Relaxed surfaces of AgTe2 (C2/m)

Miller indices refer to the conventional cell with roughly a = 7.3 Å, b = 4.3 Å, c = 5.2 Å, beta = 90.3°. A slab's termination, or an adsorbate's site, needn't be the most stable one. Unless it was free, the lattice is the bulk crystal's, which may come from another functional.

A (112) slab (16 Ag and 32 Te atoms), relaxed in r2SCAN+rVV10:
48
Lattice="8.3073 0 0 0 9.1844 0 0 0 30.1191" pbc="T T F"
Te 2.816 0.745 6.994
Te 6.969 0.745 6.994
Te 3.842 4.924 7.525
Te 7.996 4.924 7.525
Ag 0.768 2.37 7.767
Ag 4.921 2.37 7.767
Te 2.687 8.407 9.248
Te 6.841 8.407 9.248
Te 2.197 4.016 9.644
Te 6.351 4.016 9.644
Ag 0.621 6.469 9.58
Ag 4.774 6.469 9.58
Te 4.083 2.521 11.366
Te 8.237 2.521 11.366
Ag 2.237 0.413 11.727
Ag 6.391 0.413 11.727
Te 0.479 7.452 12.181
Te 4.633 7.452 12.181
Te 2.136 5.666 13.583
Te 6.29 5.666 13.583
Ag 0.167 3.522 13.91
Ag 4.321 3.522 13.91
Te 2.127 1.397 14.333
Te 6.281 1.397 14.333
Te 0.382 8.754 15.653
Te 4.536 8.754 15.653
Ag 2.214 6.66 16.139
Ag 6.368 6.66 16.139
Te 4.11 4.563 16.434
Te 8.264 4.563 16.434
Te 2.594 2.724 17.883
Te 6.748 2.724 17.883
Ag 0.289 0.594 18.263
Ag 4.442 0.594 18.263
Te 2.228 7.669 18.702
Te 6.382 7.669 18.702
Te 0.267 6.137 20.369
Te 4.421 6.137 20.369
Ag 2.842 3.657 20.485
Ag 6.995 3.657 20.485
Te 0.746 1.732 20.8
Te 4.9 1.732 20.8
Ag 3.073 7.82 22.276
Ag 7.226 7.82 22.276
Te 2 5.268 22.503
Te 6.154 5.268 22.503
Te 0.971 0.248 23.077
Te 5.124 0.248 23.077

A (31-2) slab (10 Ag and 20 Te atoms), relaxed in r2SCAN+rVV10:
30
Lattice="6.7604 0 0 0.2774 7.307 0 0 0 30.3197" pbc="T T F"
Te 0.736 2.854 7.194
Te 5.613 4.877 7.203
Ag 3.326 3.584 7.896
Te 3.593 0.856 8.878
Ag 0.793 1.174 9.36
Te 6.293 6.143 9.776
Te 2.087 4.576 10.374
Ag 6.607 3.256 11.112
Te 4.156 2.145 11.305
Te 0.786 0.688 12.195
Ag 5.362 6.955 12.664
Te 2.967 5.713 13.018
Te 6.181 4.248 13.777
Ag 3.76 3.246 14.422
Te 1.339 2.145 14.917
Te 4.621 0.558 15.402
Ag 2.477 6.765 15.898
Te 6.816 5.763 16.543
Te 3.271 4.298 17.302
Ag 0.875 3.055 17.656
Te 5.173 2.016 18.125
Te 1.804 0.558 19.015
Ag 6.39 6.755 19.208
Te 4.15 5.434 19.946
Te 6.705 3.867 20.544
Ag 5.166 1.529 20.96
Te 2.366 1.847 21.442
Ag 2.911 6.426 22.424
Te 0.624 5.133 23.117
Te 5.501 7.157 23.126

A (310) slab (22 Ag and 44 Te atoms), relaxed in r2SCAN+rVV10 with the first 12 atoms held:
66
Lattice="9.1844 0 0 -3.505 8.5666 0 0 0 37.2451" pbc="T T F"
Te 2.11 0.364 17.584
Ag 6.012 2.142 17.584
Te 0.73 3.919 17.584
Te 4.95 4.647 17.584
Ag -0.333 6.425 17.584
Te 3.569 8.203 17.584
Ag 0 0 19.661
Te 3.902 1.778 19.661
Te 8.122 2.505 19.661
Ag 2.84 4.283 19.661
Te -2.443 6.061 19.661
Te 1.777 6.789 19.661
Te 1.772 6.737 7.235
Te 3.916 1.81 7.28
Ag 2.857 4.282 7.569
Te 3.593 8.117 8.786
Te 2.115 0.423 8.888
Ag 5.978 2 9.128
Ag -0.268 6.538 9.13
Te 0.502 3.93 9.181
Te 5.207 4.616 9.2
Te 8.022 2.433 10.953
Ag 2.843 4.268 10.991
Te -2.315 6.112 10.978
Ag 0.038 0.006 11.249
Te 3.883 1.773 11.516
Te 1.823 6.776 11.495
Te 3.57 8.188 13.183
Te 2.143 0.378 13.29
Ag 5.993 2.144 13.362
Te 4.969 4.668 13.442
Ag -0.303 6.423 13.381
Te 0.741 3.912 13.487
Te 8.096 2.496 15.233
Te -2.444 6.03 15.295
Ag 2.856 4.304 15.463
Ag 5.665 8.556 15.503
Te 3.927 1.789 15.667
Te 1.856 6.856 15.698
Te 3.49 8.136 21.547
Te 4.925 4.636 21.578
Ag -0.318 6.436 21.742
Ag 5.995 2.121 21.782
Te 2.111 0.395 21.95
Te 0.756 3.929 22.012
Te 3.883 1.757 23.804
Te 8.111 2.513 23.758
Ag 9.154 0.002 23.865
Ag 2.859 4.281 23.883
Te 6.709 6.047 23.955
Te 1.777 6.804 24.062
Te 4.969 4.652 25.73
Te 3.524 8.216 25.751
Ag -0.371 6.419 25.996
Te 1.983 0.313 26.267
Ag 6.009 2.157 26.254
Te 0.83 3.992 26.292
Te 3.644 1.809 28.045
Te -0.834 2.495 28.064
Ag 2.874 4.425 28.117
Ag 5.615 8.453 28.115
Te -2.448 6.001 28.357
Te 1.754 6.874 28.46
Ag 5.995 2.143 29.676
Te 4.936 4.615 29.965
Te 3.575 8.254 30.01
